Crystal record: Cs2ScAlC4O12 (P-1)

Cs2ScAlC4O12 was derived from CsAlC2O6 (R-3; itself a constructed crystal) by replacing 50% of the Al by Ga in an ordered pattern, then replacing Ga by Sc.

The geometry is from HSE06 (VASP, 520 eV cutoff) under symmetry constraints. Single-point runs followed with G0W0@HSE06 (VASP).

Computing times, on virtual CPUs of a shared Intel Xeon server
Method | k-points | One run
HSE06 (VASP) | 3×2×2 | not given
r2SCAN (VASP) | 5×3×3 | not given
rMS-RPBEl (VASP) | 5×3×3 | not given
SCAN (GPAW) | 5×3×3 | 26 min on 6 CPUs
DD-r2SCANH (VASP) | 3×2×2 | not given
G0W0@HSE06 (VASP) | 2×2×1 | not given
evGW0@r2SCAN (VASP) | 2×2×1 | not given
One run is the wall time to compute the 20-atom cell from scratch, at fixed geometry with those k-points, plus any analysis of its bands, orbitals and charges, which differs between methods. One run of DD-r2SCANH (VASP) leaves out the run for its permittivity. Semilocal runs correct the energies, forces and stresses of HSE06 (VASP) for a coarse k-mesh, and a single run's time leaves them out.

The G0W0@HSE06 gap is rough, as its basis and k-mesh aren't fully converged. The formation energy's elemental references include diamond-cubic C. The HSE06 k-mesh is coarse, which can put its gap about 0.05 eV off.

data_Cs2ScAlC4O12
_symmetry_space_group_name_H-M 'P-1'
_symmetry_Int_Tables_number 2
_cell_length_a 4.888
_cell_length_b 7.324
_cell_length_c 8.551
_cell_angle_alpha 112.56
_cell_angle_beta 90.15
_cell_angle_gamma 90.11
loop_
_atom_site_label
_atom_site_fract_x
_atom_site_fract_y
_atom_site_fract_z
C1 0.0029 0.3304 0.7632
C2 0.4967 0.3386 0.2896
O1 0.2476 0.6728 0.1963
O2 0.2421 0.336 0.3265
O3 0.5609 0.3208 0.1386
O4 0.0697 0.3364 0.6207
O5 0.1891 0.3123 0.8622
O6 0.6849 0.3408 0.3949
Sc1 0.5 0.5 0
Al1 0 0.5 0.5
Cs1 0 0 0
Cs2 0.5 0 0.5

Property | Method and value
Band gap (eV) | HSE06 gives 6.05, G0W0@HSE06 gives 7.56
Formation energy (eV/atom) | HSE06 gives −2.119
Volume per atom (Å³) | HSE06 gives 14.13
Harmonic-mean electron mass (m_e) | HSE06 gives 1.621

In HSE06 the gap is direct; the valence edge is mainly O p; the conduction edge is mainly Sc d and C p. The self-consistent evGW0@r2SCAN in the program VASP gives a band gap of 7.50 eV. Local-orbital PBEsol in the program SIESTA disagrees on the band gap, giving 3.85 eV. PBEsol in the program VASP disagrees on the band gap, giving 4.00 eV.

At 0 K, the machine-learned potential SevenNet-0 finds no imaginary vibration in a supercell of 40 atoms.